Relaxed point defects in KSmTe2 (R-3m)

Each is one defect in a periodic cell, named by the atoms that it adds and removes. Nearby atoms may have rearranged, and its site needn't be the most stable one. Unless it was free, the lattice is the bulk crystal's, which may come from another functional.

One Te vacancy (K12Sm12Te23, charge +2), relaxed in r2SCAN+rVV10:
47
Lattice="-9.0606 2.6156 -8.108 -2.2652 -9.1545 -8.108 -11.3258 1.3078 8.108" pbc="T T T"
K -11.321 -6.532 -16.197
Sm -11.323 -3.631 -12.355
Te -6.851 -6.586 -10.417
Te -13.539 -2.656 -10.413
Te -9.127 -2.639 -10.418
K -4.551 -5.254 -8.117
K -18.117 -5.202 -8.123
K -11.305 -1.29 -8.097
K -6.829 -1.31 -8.117
K -13.673 -5.184 -8.036
K -8.983 -5.186 -8.034
Te -13.724 -0.074 -5.882
Te -9.055 -7.856 -5.814
Te -15.892 -3.927 -5.773
Te -11.333 -3.909 -5.813
Te -6.754 -3.897 -5.779
Te -4.463 -7.881 -5.712
Te -20.452 -3.959 -5.701
Te -9.057 0.078 -5.713
Sm -11.584 1.158 -4.257
Sm -6.543 1.166 -4.249
Sm -11.306 -6.525 -4.072
Sm -6.796 -6.535 -4.067
Sm -9.056 -2.617 -4.069
Sm -15.794 -6.537 -4.02
Sm -13.63 -2.665 -4.027
Sm -18.136 -2.625 -4.014
Sm -4.522 -2.611 -3.995
Sm -15.921 1.302 -4.027
Te -13.568 -5.235 -2.28
Te -9.058 -5.227 -2.326
Te -15.874 -1.317 -2.288
Te -11.309 -1.258 -2.341
Te -2.249 -1.299 -2.281
Te -6.804 -1.24 -2.307
Te -18.116 2.64 -2.281
Te -13.541 2.603 -2.343
K -6.854 -3.956 -0.052
K -13.548 0.024 -0.098
K -11.3 -3.929 -0.011
K -4.506 0.008 0.013
K -9.057 -0.096 0.072
Te -13.582 -2.478 2.228
Te -15.734 1.247 2.223
Te -9.083 -2.644 2.335
Te -11.317 1.313 2.289
Sm -11.294 -1.253 4.087

One Sm vacancy (K12Sm11Te24, charge -3), relaxed in r2SCAN+rVV10:
47
Lattice="-9.0606 2.6156 -8.108 -2.2652 -9.1545 -8.108 -11.3258 1.3078 8.108" pbc="T T T"
Sm -11.329 -3.92 -12.166
Te -11.338 -6.55 -10.415
Te -6.82 -6.545 -10.425
Te -13.564 -2.628 -10.424
Te -9.073 -2.644 -10.427
K -18.152 -5.215 -8.178
K -4.57 -5.226 -8.119
K -6.806 -1.351 -8.119
K -15.794 -1.28 -8.102
K -11.314 -1.272 -8.106
K -13.556 -5.255 -8.042
K -9.104 -5.264 -8.05
Te -8.962 -7.895 -5.857
Te -11.313 -3.824 -5.856
Te -4.502 -7.848 -5.797
Te -20.373 -3.92 -5.808
Te -15.874 -3.919 -5.826
Te -6.79 -3.925 -5.81
Te -13.599 -0.008 -5.765
Te -9.046 0.021 -5.796
Sm -6.908 -6.554 -4.051
Sm -15.741 -6.532 -4.066
Sm -13.531 -2.717 -4.059
Sm -9.124 -2.711 -4.052
Sm -4.529 -2.621 -4.058
Sm -11.336 1.298 -4.078
Sm -6.789 1.296 -4.056
Sm -15.912 1.402 -4.058
Sm -18.109 -2.615 -4.037
Te -15.847 -1.308 -2.352
Te -13.686 -5.19 -2.26
Te -11.318 -1.291 -2.291
Te -6.786 -1.29 -2.315
Te -2.268 -1.315 -2.308
Te -18.129 2.509 -2.263
Te -13.569 2.606 -2.289
Te -8.937 -5.165 -2.247
K -13.543 -7.822 -0.067
K -11.324 -3.966 -0.072
K -13.651 -0.039 -0.016
K -4.487 -0.014 0.003
K -9.061 0.033 0.064
Te -11.446 1.232 2.24
Te -13.598 -2.645 2.308
Te -9.063 -2.642 2.281
Te -15.882 1.309 2.308
Sm -11.257 -1.222 4.044

One Sm vacancy (K12Sm11Te24, charge -2, atomic moments summing to 0.6 μB), relaxed in r2SCAN+rVV10:
47
Lattice="-9.0606 2.6156 -8.108 -2.2652 -9.1545 -8.108 -11.3258 1.3078 8.108" pbc="T T T"
Sm -11.33 -3.916 -12.167
Te -11.326 -6.543 -10.412
Te -6.809 -6.54 -10.425
Te -13.562 -2.625 -10.416
Te -9.063 -2.635 -10.427
K -18.144 -5.211 -8.174
K -4.576 -5.229 -8.107
K -15.807 -1.283 -8.105
K -11.305 -1.276 -8.12
K -6.813 -1.348 -8.104
K -13.566 -5.258 -8.05
K -9.095 -5.258 -8.048
Te -8.965 -7.899 -5.837
Te -4.514 -7.856 -5.798
Te -20.384 -3.927 -5.811
Te -15.872 -3.915 -5.825
Te -6.791 -3.925 -5.798
Te -11.323 -3.834 -5.819
Te -13.576 -0.009 -5.786
Te -9.054 0.011 -5.796
Sm -15.775 -6.547 -4.097
Sm -18.119 -2.62 -4.053
Sm -4.529 -2.621 -4.059
Sm -11.325 1.303 -4.061
Sm -6.789 1.293 -4.056
Sm -15.888 1.372 -4.07
Sm -6.874 -6.539 -4.019
Sm -13.557 -2.689 -4.046
Sm -9.089 -2.695 -4.01
Te -13.683 -5.186 -2.278
Te -8.959 -5.179 -2.262
Te -15.868 -1.308 -2.329
Te -11.322 -1.293 -2.289
Te -6.775 -1.285 -2.306
Te -2.266 -1.316 -2.32
Te -18.122 2.516 -2.298
Te -13.573 2.601 -2.291
K -13.554 -7.827 -0.068
K -11.318 -3.963 -0.065
K -13.636 -0.034 -0.012
K -4.481 -0.011 -0.009
K -9.065 0.031 0.058
Te -13.607 -2.649 2.296
Te -9.059 -2.642 2.28
Te -11.424 1.249 2.254
Te -15.884 1.309 2.3
Sm -11.292 -1.237 4

One interstitial Te atom (K12Sm12Te25, charge -2), loosely relaxed in r2SCAN+rVV10:
49
Lattice="-9.0606 2.6156 -8.108 -2.2652 -9.1545 -8.108 -11.3258 1.3078 8.108" pbc="T T T"
K -11.31 -6.528 -16.157
Sm -11.342 -4.014 -11.883
Te -6.759 -6.543 -10.35
Te -9.043 -2.589 -10.348
Te -13.601 -2.547 -10.35
Te -11.493 -6.639 -10.211
K -18.165 -5.193 -8.086
K -13.667 -5.151 -8.066
K -9.069 -5.238 -8.075
K -4.537 -5.246 -8.124
K -11.31 -1.297 -8.055
K -6.811 -1.303 -8.122
K -15.809 -1.281 -8.033
Te -6.746 -3.89 -5.861
Te -8.999 -7.803 -5.762
Te -15.901 -3.94 -5.799
Te -11.258 -3.892 -5.76
Te -13.611 -0.013 -5.761
Te -4.515 -7.882 -5.741
Te -20.463 -3.967 -5.689
Te -9.085 0.034 -5.744
Sm -15.848 -6.667 -4.194
Sm -4.401 -2.541 -4.188
Sm -6.734 -6.458 -4.083
Sm -18.234 -2.682 -4.051
Sm -13.586 -2.687 -4.09
Sm -8.961 -2.6 -4.082
Sm -15.916 1.348 -4.092
Sm -11.326 1.308 -4.055
Sm -11.205 -6.469 -3.813
Sm -6.882 1.341 -3.779
Te -15.959 -1.369 -2.427
Te -11.244 -1.413 -2.372
Te -13.642 2.742 -2.375
Te -13.62 -5.226 -2.272
Te -18.131 2.586 -2.27
Te -8.894 -5.135 -2.226
Te -6.738 -1.352 -2.243
Te -2.251 -1.298 -2.154
K -13.613 -0.009 -0.793
K -11.315 -3.978 0.021
K -9.026 -0.104 0.041
K -4.51 0.006 0.055
Te -13.567 0.009 2.2
Te -9.099 -2.647 2.308
Te -13.608 -3.183 2.365
Te -16.353 1.576 2.369
Te -10.796 1.61 2.359
Sm -11.434 -1.24 3.917

One interstitial K atom (K13Sm12Te24, charge +1), relaxed in r2SCAN+rVV10:
49
Lattice="-9.0606 2.6156 -8.108 -2.2652 -9.1545 -8.108 -11.3258 1.3078 8.108" pbc="T T T"
Sm -11.345 -3.969 -12.124
Te -11.354 -6.555 -10.367
Te -6.822 -6.546 -10.437
Te -13.596 -2.638 -10.371
Te -9.077 -2.637 -10.437
K -4.532 -5.663 -8.171
K -7.172 -1.094 -8.171
K -22.636 -5.218 -8.09
K -18.134 -5.226 -8.092
K -13.576 -5.209 -8.082
K -9.046 -5.222 -8.124
K -15.867 -1.314 -8.075
K -11.352 -1.313 -8.095
Te -9.037 -7.807 -5.824
Te -20.429 -3.945 -5.803
Te -15.86 -3.949 -5.819
Te -11.279 -3.919 -5.826
Te -6.814 -3.931 -5.75
Te -13.584 0.003 -5.813
Te -4.543 -7.901 -5.746
Te -9.117 0.017 -5.746
Sm -18.16 -2.639 -4.114
Sm -13.56 -2.64 -4.12
Sm -15.862 1.346 -4.12
Sm -15.827 -6.518 -4.038
Sm -11.269 -6.505 -4.046
Sm -6.8 -6.546 -4.024
Sm -9.069 -2.615 -4.023
Sm -11.362 1.287 -4.006
Sm -6.847 1.314 -4.017
Sm -4.522 -2.612 -3.866
Te -15.86 -1.312 -2.516
Te -13.547 -5.221 -2.32
Te -9.042 -5.22 -2.274
Te -11.33 -1.353 -2.299
Te -6.812 -1.302 -2.264
Te -2.226 -1.288 -2.259
Te -13.63 2.632 -2.298
Te -18.09 2.65 -2.32
K -11.326 -3.936 0.018
K -9.033 -0.002 0.025
K -4.547 -0.021 0.015
K -13.206 0.22 -0.037
K -15.841 -1.299 0.588
Te -9.085 -2.606 2.291
Te -13.561 -2.64 2.375
Te -15.864 1.346 2.377
Te -11.266 1.344 2.363
Sm -11.292 -1.293 4.071

One interstitial Sm atom (K12Sm13Te24, charge +3), loosely relaxed in r2SCAN+rVV10:
49
Lattice="-9.0606 2.6156 -8.108 -2.2652 -9.1545 -8.108 -11.3258 1.3078 8.108" pbc="T T T"
Sm -11.37 -4.041 -12.14
Te -6.853 -6.628 -10.497
Te -9.164 -2.623 -10.49
Te -11.385 -6.574 -10.377
Te -13.595 -2.664 -10.402
K -4.566 -5.818 -8.276
K -7.315 -1.045 -8.27
K -9.071 -5.239 -8.17
K -22.612 -5.206 -8.08
K -18.11 -5.165 -8.117
K -13.593 -5.181 -8.061
K -15.877 -1.321 -8.067
K -11.398 -1.299 -8.084
Te -6.739 -3.885 -5.853
Te -4.552 -7.922 -5.771
Te -9.019 -7.826 -5.832
Te -20.407 -3.935 -5.802
Te -11.287 -3.898 -5.833
Te -13.648 -0.031 -5.752
Te -9.138 0.021 -5.769
Te -15.871 -3.903 -5.747
Sm -11.227 -6.483 -4.077
Sm -18.203 -2.662 -4.05
Sm -13.532 -2.654 -4.079
Sm -15.861 1.378 -4.078
Sm -6.793 -6.593 -4.044
Sm -15.759 -6.491 -4.037
Sm -9.109 -2.585 -4.042
Sm -11.39 1.27 -4.032
Sm -6.922 1.327 -4.033
Sm -4.503 -2.597 -3.687
Te -13.509 -5.24 -2.327
Te -8.989 -5.188 -2.337
Te -11.297 -1.359 -2.304
Te -6.841 -1.291 -2.292
Te -2.187 -1.264 -2.26
Te -18.089 2.69 -2.323
Te -13.618 2.667 -2.306
Te -15.866 -1.314 -2.199
K -13.073 0.3 -0.115
K -11.263 -3.945 -0.007
K -4.559 -0.066 0.023
K -9.019 -0.027 0.047
Sm -15.831 -1.299 0.821
Te -13.616 -2.6 2.272
Te -15.856 1.274 2.268
Te -9.049 -2.635 2.362
Te -11.246 1.354 2.359
Sm -11.235 -1.249 4.073

One interstitial Sm atom (K12Sm13Te24, charge +2, atomic moments summing to 0.5 μB), loosely relaxed in r2SCAN+rVV10:
49
Lattice="-9.0606 2.6156 -8.108 -2.2652 -9.1545 -8.108 -11.3258 1.3078 8.108" pbc="T T T"
Sm -11.38 -4.01 -12.145
Te -6.852 -6.617 -10.485
Te -9.151 -2.627 -10.478
Te -11.382 -6.573 -10.385
Te -13.604 -2.665 -10.384
K -4.563 -5.798 -8.27
K -7.293 -1.05 -8.265
K -9.085 -5.248 -8.168
K -22.61 -5.206 -8.081
K -18.115 -5.161 -8.115
K -13.585 -5.177 -8.066
K -15.861 -1.308 -8.079
K -11.413 -1.289 -8.102
Te -6.798 -3.915 -5.861
Te -4.555 -7.924 -5.777
Te -9.011 -7.836 -5.822
Te -20.404 -3.933 -5.789
Te -11.292 -3.888 -5.821
Te -13.636 -0.026 -5.752
Te -9.144 0.018 -5.778
Te -15.864 -3.899 -5.749
Sm -11.229 -6.484 -4.082
Sm -13.549 -2.646 -4.064
Sm -15.864 1.359 -4.066
Sm -6.777 -6.572 -4.037
Sm -15.78 -6.512 -4.046
Sm -18.189 -2.656 -4.043
Sm -9.083 -2.58 -4.035
Sm -11.38 1.278 -4.027
Sm -6.902 1.302 -4.039
Sm -4.494 -2.598 -3.799
Te -13.517 -5.247 -2.333
Te -9 -5.195 -2.331
Te -11.297 -1.353 -2.304
Te -6.841 -1.295 -2.276
Te -2.178 -1.257 -2.265
Te -18.095 2.687 -2.33
Te -13.615 2.665 -2.307
Te -15.85 -1.304 -2.18
K -13.095 0.288 -0.108
K -11.265 -3.951 -0.007
K -4.555 -0.084 0.005
K -9.011 -0.025 0.041
Sm -15.84 -1.304 0.896
Te -13.575 -2.64 2.272
Te -15.871 1.33 2.269
Te -11.243 1.353 2.347
Te -9.048 -2.635 2.36
Sm -11.266 -1.257 4.066

Te in place of one K atom (K11Sm12Te25, charge +1), relaxed in r2SCAN+rVV10:
48
Lattice="-9.0606 2.6156 -8.108 -2.2652 -9.1545 -8.108 -11.3258 1.3078 8.108" pbc="T T T"
Sm -11.335 -3.961 -12.157
Te -11.318 -6.546 -10.37
Te -6.763 -6.503 -10.393
Te -9.067 -2.661 -10.378
Te -13.609 -2.618 -10.382
Te -9.06 1.317 -8.701
K -9.057 -5.28 -8.085
K -4.467 -5.3 -8.075
K -13.597 -5.25 -8.088
K -6.758 -1.366 -8.076
K -11.35 -1.321 -8.14
K -18.134 -5.174 -8.035
Te -4.531 -7.861 -5.767
Te -6.811 -3.964 -5.799
Te -20.414 -3.926 -5.797
Te -15.841 -3.808 -5.836
Te -11.301 -3.833 -5.84
Te -13.561 0.014 -5.817
Te -9.046 0.066 -5.75
Te -9.128 -7.883 -5.692
Sm -15.822 -6.361 -4.139
Sm -11.365 -6.365 -4.106
Sm -4.615 -2.709 -4.096
Sm -18.156 -2.612 -4.051
Sm -15.771 1.195 -4.096
Sm -6.806 -6.585 -4.009
Sm -13.567 -2.587 -4.014
Sm -9.048 -2.617 -4.017
Sm -11.333 1.37 -3.999
Sm -6.74 1.381 -4.026
Te -13.596 -5.215 -2.31
Te -9.071 -5.199 -2.294
Te -15.852 -1.316 -2.269
Te -11.29 -1.288 -2.302
Te -6.759 -1.277 -2.322
Te -2.317 -1.111 -2.283
Te -18.078 2.766 -2.293
Te -13.652 2.589 -2.249
K -11.368 -3.958 0.021
K -6.826 -3.854 -0.019
K -13.561 -0.021 0.042
K -9.066 -0.002 0.032
K -4.563 0.089 0.074
Te -13.576 -2.599 2.371
Te -9.096 -2.586 2.354
Te -15.806 1.293 2.372
Te -11.325 1.291 2.374
Sm -11.334 -1.364 4.142

Te in place of one K atom (K11Sm12Te25, charge +3), relaxed in r2SCAN+rVV10:
48
Lattice="-9.0606 2.6156 -8.108 -2.2652 -9.1545 -8.108 -11.3258 1.3078 8.108" pbc="T T T"
Sm -11.314 -3.909 -12.212
Te -11.315 -6.535 -10.485
Te -6.852 -6.505 -10.464
Te -13.613 -2.676 -10.488
Te -9.055 -2.685 -10.467
K -17.997 -5.251 -8.086
K -13.572 -5.269 -8.111
K -9.104 -5.258 -8.116
K -4.574 -5.159 -8.108
K -11.369 -1.432 -8.138
K -6.756 -1.381 -8.11
Te -4.352 -7.948 -6.104
Te -20.552 -4.021 -6.1
Te -9.056 0.189 -6.088
Te -6.821 -3.939 -5.811
Te -13.6 -0.009 -5.796
Te -9.117 -7.868 -5.74
Te -11.375 -3.965 -5.743
Te -15.796 -3.938 -5.73
Sm -9.09 -2.68 -4.063
Sm -4.621 -2.667 -4.077
Sm -13.563 -2.538 -4.058
Sm -15.775 1.291 -4.061
Sm -11.284 1.328 -4.099
Sm -6.778 1.308 -4.104
Sm -11.367 -6.564 -4.009
Sm -15.878 -6.548 -4.007
Sm -6.883 -6.518 -4.046
Sm -18.037 -2.57 -4.04
Te -11.281 -1.271 -2.365
Te -6.855 -1.299 -2.379
Te -13.536 2.637 -2.372
Te -9.055 -5.217 -2.316
Te -15.835 -1.297 -2.303
Te -13.6 -5.439 -2.006
Te -2.096 -1.213 -2.01
Te -18.296 2.708 -2.014
Te -13.589 -7.844 -0.001
K -6.795 -3.926 -0.002
K -11.282 -3.803 0.027
K -13.548 0.027 0.006
K -9.079 0.035 -0.001
K -4.656 0.017 -0.028
Te -9.039 -2.559 2.375
Te -13.599 -2.55 2.354
Te -15.803 1.271 2.353
Te -11.336 1.303 2.375
Sm -11.339 -1.325 4.098

Te in place of one K atom (K11Sm12Te25, charge -1), relaxed in r2SCAN+rVV10:
48
Lattice="-9.0606 2.6156 -8.108 -2.2652 -9.1545 -8.108 -11.3258 1.3078 8.108" pbc="T T T"
Sm -11.264 -3.972 -12.193
Te -11.298 -6.572 -10.356
Te -6.767 -6.554 -10.395
Te -13.544 -2.656 -10.391
Te -9.027 -2.636 -10.422
K -18.208 -5.289 -8.106
K -13.586 -5.255 -8.106
K -9.042 -5.225 -8.119
K -4.69 -4.972 -8.106
K -15.827 -1.37 -8.108
K -11.239 -1.263 -8.111
Te -8.939 -7.878 -5.894
Te -15.857 -3.99 -5.812
Te -11.297 -3.919 -5.817
Te -6.838 -3.926 -5.758
Te -13.545 0.006 -5.83
Te -20.319 -4.015 -5.713
Te -9.056 -0.005 -5.729
Te -4.558 -7.956 -5.569
Sm -11.23 -6.641 -4.191
Sm -18.104 -2.663 -4.061
Sm -13.603 -2.589 -4.134
Sm -15.863 1.302 -4.109
Sm -15.843 -6.616 -3.995
Sm -6.802 -6.526 -3.98
Sm -4.505 -2.661 -4.044
Sm -9.058 -2.615 -4
Sm -6.779 1.269 -4.006
Sm -11.29 1.188 -3.938
Te -13.459 -5.255 -2.561
Te -2.215 -1.427 -2.403
Te -18.123 2.609 -2.388
Te -9.085 -5.277 -2.292
Te -15.834 -1.273 -2.348
Te -13.612 2.584 -2.295
Te -11.364 -1.415 -2.223
Te -6.744 -1.355 -2.247
Te -14.395 -6.441 -0.032
K -11.474 -4.153 0.031
K -9.03 -0.065 -0.001
K -13.607 -0.024 0.016
K -4.251 0.014 -0.04
K -18.174 0.102 0.002
Te -9.049 -2.689 2.245
Te -11.317 1.267 2.248
Te -13.602 -2.663 2.294
Te -15.853 1.267 2.324
Sm -11.303 -1.347 3.995

Te in place of one K atom (K11Sm12Te25, charge +2, atomic moments summing to 0.6 μB), relaxed in r2SCAN+rVV10:
48
Lattice="-9.0606 2.6156 -8.108 -2.2652 -9.1545 -8.108 -11.3258 1.3078 8.108" pbc="T T T"
Sm -11.313 -3.947 -12.205
Te -6.843 -6.493 -10.476
Te -13.589 -2.681 -10.471
Te -9.066 -2.656 -10.474
Te -11.311 -6.541 -10.442
K -18.032 -5.279 -8.099
Te -22.646 -5.223 -8.1
K -13.572 -5.247 -8.11
K -9.073 -5.228 -8.118
K -15.856 -1.31 -8.109
K -11.331 -1.322 -8.129
K -6.8 -1.321 -8.095
Te -4.332 -8.012 -6.06
Te -20.562 -4.103 -6.054
Te -9.105 -7.848 -5.757
Te -6.779 -3.954 -5.796
Te -15.857 -3.893 -5.806
Te -11.339 -3.908 -5.806
Te -9.054 -0.05 -5.822
Te -13.603 0.024 -5.803
Sm -15.862 -6.479 -4.063
Sm -11.375 -6.491 -4.064
Sm -4.589 -2.674 -4.06
Sm -18.067 -2.561 -4.055
Sm -13.576 -2.588 -4.073
Sm -15.784 1.297 -4.075
Sm -6.878 -6.522 -4.029
Sm -9.077 -2.645 -4.04
Sm -6.793 1.241 -4.046
Sm -11.279 1.254 -4.047
Te -13.544 2.618 -2.356
Te -9.055 -5.256 -2.304
Te -13.6 -5.186 -2.286
Te -15.877 -1.282 -2.317
Te -11.315 -1.329 -2.306
Te -6.798 -1.343 -2.303
Te -2.082 -1.128 -2.053
Te -18.311 2.772 -2.063
K -15.857 -3.912 -0.017
K -11.323 -3.91 0.02
K -13.579 -0.005 0.005
K -9.08 0.012 -0.001
K -4.619 0.043 -0.015
Te -11.342 1.308 2.331
Te -13.588 -2.579 2.36
Te -9.063 -2.556 2.358
Te -15.815 1.26 2.361
Sm -11.339 -1.286 4.094

Te in place of one Sm atom (K12Sm11Te25, charge -1), relaxed in r2SCAN+rVV10:
48
Lattice="-9.0606 2.6156 -8.108 -2.2652 -9.1545 -8.108 -11.3258 1.3078 8.108" pbc="T T T"
Sm -11.334 -3.938 -12.168
Te -11.325 -6.556 -10.406
Te -6.771 -6.532 -10.399
Te -9.095 -2.738 -10.395
Te -13.592 -2.618 -10.408
K -18.203 -5.247 -8.189
K -11.305 -1.043 -8.236
K -9.121 -5.285 -8.009
K -13.5 -5.219 -8.038
K -6.813 -1.582 -7.991
Te -11.288 -3.456 -6.087
Te -15.888 -3.917 -5.874
Te -4.548 -7.854 -5.822
Te -6.772 -4.006 -5.754
Te -20.38 -3.908 -5.818
Te -13.647 0.12 -5.829
Te -9.017 0.124 -5.831
Te -9.165 -7.891 -5.635
Sm -13.526 -2.556 -4.227
Sm -9.124 -2.552 -4.185
Sm -15.845 -6.506 -4.113
Sm -4.526 -2.617 -4.052
Sm -11.326 1.323 -4.069
Sm -6.78 1.323 -4.054
Sm -6.823 -6.586 -4.008
Te -11.354 -6.52 -4.022
Sm -18.112 -2.634 -4.048
Sm -15.898 1.238 -3.908
Te -13.521 -5.175 -2.456
Te -9.16 -5.203 -2.417
Te -2.277 -1.225 -2.353
Te -15.78 -1.443 -2.299
Te -11.327 -1.286 -2.332
Te -6.816 -1.306 -2.334
Te -13.55 2.6 -2.244
Te -18.123 2.122 -2.045
K -13.504 -7.803 -0.118
K -15.806 -3.966 0.02
K -11.327 -3.897 -0.02
K -6.816 -3.925 -0.033
K -13.567 -0.004 0.024
K -9.06 -0.023 0.022
K -4.591 0.052 -0.007
Te -13.567 -2.618 2.33
Te -9.053 -2.643 2.319
Te -15.86 1.301 2.287
Te -11.238 1.283 2.418
Sm -11.253 -1.37 4.174

Te in place of one Sm atom (K12Sm11Te25, charge -3), relaxed in r2SCAN+rVV10:
48
Lattice="-9.0606 2.6156 -8.108 -2.2652 -9.1545 -8.108 -11.3258 1.3078 8.108" pbc="T T T"
Sm -11.31 -3.915 -12.164
Te -9.049 -2.615 -10.456
Te -11.3 -6.544 -10.414
Te -6.795 -6.526 -10.419
Te -13.546 -2.633 -10.408
K -18.123 -5.22 -8.169
K -11.273 -1.195 -8.155
K -9.059 -5.265 -8.066
K -6.81 -1.431 -8.076
K -15.774 -1.276 -8.101
K -13.495 -5.249 -8.021
K -4.753 -5.155 -7.95
Te -11.174 -3.681 -5.967
Te -15.869 -3.921 -5.855
Te -8.971 -7.892 -5.828
Te -4.495 -7.845 -5.783
Te -20.369 -3.919 -5.826
Te -13.555 -0.046 -5.759
Te -9.013 0.056 -5.791
Te -6.807 -3.907 -5.725
Sm -15.76 -6.522 -4.071
Sm -13.477 -2.814 -4.121
Sm -18.109 -2.616 -4.076
Sm -11.306 1.3 -4.064
Sm -6.753 1.307 -4.065
Sm -15.848 1.36 -4.055
Sm -6.911 -6.561 -4.013
Te -12.827 -6.516 -4.04
Sm -9.1 -2.659 -4.017
Sm -4.491 -2.623 -4.038
Te -15.856 -1.378 -2.417
Te -11.319 -1.295 -2.306
Te -6.732 -1.277 -2.314
Te -2.252 -1.285 -2.303
Te -13.538 2.598 -2.271
Te -8.96 -5.154 -2.233
Te -18.018 2.363 -2.173
Te -13.801 -4.878 -1.847
K -13.817 -0.155 -0.157
K -13.497 -7.816 -0.089
K -11.21 -3.864 0.035
K -8.934 -0.016 -0.019
K -4.469 -0.008 0.028
Te -11.531 0.958 1.848
Te -13.578 -2.629 2.343
Te -9.017 -2.605 2.303
Te -15.857 1.29 2.294
Sm -11.214 -1.155 4.078

Te in place of one Sm atom (K12Sm11Te25, charge -2, atomic moments summing to 0.6 μB), relaxed in r2SCAN+rVV10:
48
Lattice="-9.0606 2.6156 -8.108 -2.2652 -9.1545 -8.108 -11.3258 1.3078 8.108" pbc="T T T"
Sm -11.324 -3.947 -12.163
Te -11.299 -6.565 -10.407
Te -6.759 -6.565 -10.442
Te -9.055 -2.685 -10.403
Te -13.547 -2.627 -10.419
K -18.148 -5.221 -8.18
K -11.305 -1.213 -8.153
K -13.542 -5.267 -8.066
K -9.049 -5.291 -8.057
K -22.583 -5.228 -8.132
K -15.782 -1.292 -8.116
K -6.799 -1.341 -8.089
K -4.737 -5.154 -7.974
Te -15.864 -3.908 -5.852
Te -11.244 -3.73 -5.889
Te -8.979 -7.886 -5.832
Te -4.506 -7.85 -5.785
Te -20.371 -3.937 -5.814
Te -13.572 -0.018 -5.767
Te -9.036 0.002 -5.776
Te -6.811 -3.879 -5.736
Te -12.654 -6.269 -4.254
Sm -15.697 -6.5 -4.091
Sm -13.559 -2.688 -4.077
Sm -18.11 -2.649 -4.063
Sm -4.474 -2.618 -4.051
Sm -11.315 1.303 -4.051
Sm -6.751 1.294 -4.069
Sm -15.878 1.384 -4.058
Sm -6.906 -6.55 -4.029
Sm -9.06 -2.654 -3.949
Te -15.887 -1.343 -2.374
Te -11.331 -1.29 -2.28
Te -6.708 -1.283 -2.303
Te -2.2 -1.271 -2.332
Te -18.117 2.48 -2.267
Te -13.562 2.603 -2.278
Te -8.979 -5.172 -2.249
Te -13.769 -4.934 -1.901
K -13.783 -0.117 -0.125
K -11.215 -3.89 0.034
K -8.93 -0.039 -0.006
K -4.458 -0.007 0.02
Te -11.483 0.938 1.967
Te -13.581 -2.658 2.322
Te -9.012 -2.653 2.304
Te -15.817 1.319 2.306
Sm -11.235 -1.348 4.101

K in place of one Te atom (K13Sm12Te23, charge +1), loosely relaxed in r2SCAN+rVV10:
48
Lattice="-9.0606 2.6156 -8.108 -2.2652 -9.1545 -8.108 -11.3258 1.3078 8.108" pbc="T T T"
Sm -11.325 -3.89 -12.369
Te -6.882 -6.595 -10.401
Te -13.554 -2.691 -10.439
Te -9.157 -2.669 -10.403
K -11.323 -6.461 -9.297
K -18.107 -5.235 -8.149
K -11.362 -1.313 -8.135
K -13.923 -5.054 -7.957
K -8.737 -5.051 -7.939
Te -9.086 -7.843 -5.87
Te -4.56 -7.823 -5.905
Te -20.35 -3.903 -5.851
Te -11.335 -3.945 -5.881
Te -9.054 -0.041 -5.906
Te -13.628 -0.021 -5.842
Te -15.949 -3.894 -5.703
Te -6.689 -3.866 -5.736
Sm -11.328 1.299 -4.259
Sm -6.78 1.295 -4.236
Sm -11.317 -6.531 -4.088
Sm -6.781 -6.54 -4.088
Sm -13.593 -2.609 -4.051
Sm -9.05 -2.607 -4.09
Sm -15.853 1.301 -4.052
Sm -15.852 -6.536 -4.025
Sm -18.17 -2.639 -3.954
Sm -4.481 -2.585 -4.001
Te -9.056 -5.233 -2.353
Te -11.289 -1.245 -2.364
Te -13.508 2.61 -2.364
Te -13.575 -5.226 -2.322
Te -15.847 -1.304 -2.295
Te -6.836 -1.257 -2.326
Te -2.23 -1.291 -2.276
Te -18.11 2.627 -2.325
K -13.553 0.025 -0.055
K -13.559 -7.826 -0.005
K -15.853 -3.918 -0.036
K -11.312 -3.904 -0.04
K -6.829 -3.947 -0.037
K -18.115 0.001 -0.038
K -4.558 -0.024 -0.024
K -9.066 -0.342 0.134
Te -13.591 -2.569 2.285
Te -15.828 1.291 2.296
Te -11.301 1.327 2.259
Te -9.08 -2.7 2.395
Sm -11.319 -1.303 4.076

K in place of one Te atom (K13Sm12Te23, charge +3), relaxed in r2SCAN+rVV10:
48
Lattice="-9.0606 2.6156 -8.108 -2.2652 -9.1545 -8.108 -11.3258 1.3078 8.108" pbc="T T T"
K -11.302 -6.53 -16.179
Sm -11.304 -3.447 -12.489
K -11.462 -6.459 -10.647
Te -6.895 -6.626 -10.371
Te -13.487 -2.703 -10.422
Te -9.195 -2.664 -10.382
K -4.538 -5.269 -8.094
K -18.107 -5.195 -8.102
K -11.315 -1.288 -8.066
K -6.834 -1.3 -8.093
K -13.823 -5.095 -7.901
K -8.876 -5.132 -7.912
Te -13.87 -0.166 -5.947
Te -9.048 -7.869 -5.806
Te -11.338 -3.907 -5.804
Te -4.41 -7.901 -5.659
Te -15.959 -3.918 -5.683
Te -6.697 -3.87 -5.738
Te -9.048 0.124 -5.653
Te -20.484 -3.984 -5.615
Sm -11.734 1.058 -4.413
Sm -6.408 1.091 -4.328
Sm -11.297 -6.526 -4.066
Sm -6.787 -6.529 -4.073
Sm -9.046 -2.622 -4.068
Sm -15.767 -6.539 -3.97
Sm -13.652 -2.69 -3.988
Sm -15.945 1.29 -3.994
Sm -18.164 -2.637 -3.91
Sm -4.497 -2.597 -3.941
Te -11.282 -1.209 -2.372
Te -13.464 2.603 -2.377
Te -9.051 -5.234 -2.336
Te -6.81 -1.209 -2.297
Te -13.546 -5.239 -2.246
Te -15.866 -1.312 -2.238
Te -2.235 -1.295 -2.232
Te -18.097 2.651 -2.247
K -13.483 0.08 -0.166
K -6.916 -4.002 -0.081
K -11.28 -3.931 -0.001
K -4.501 -0.006 0.043
K -9.056 -0.245 0.187
Te -13.554 -2.32 2.157
Te -15.617 1.204 2.188
Te -11.3 1.327 2.309
Te -9.105 -2.7 2.415
Sm -11.276 -1.225 4.132
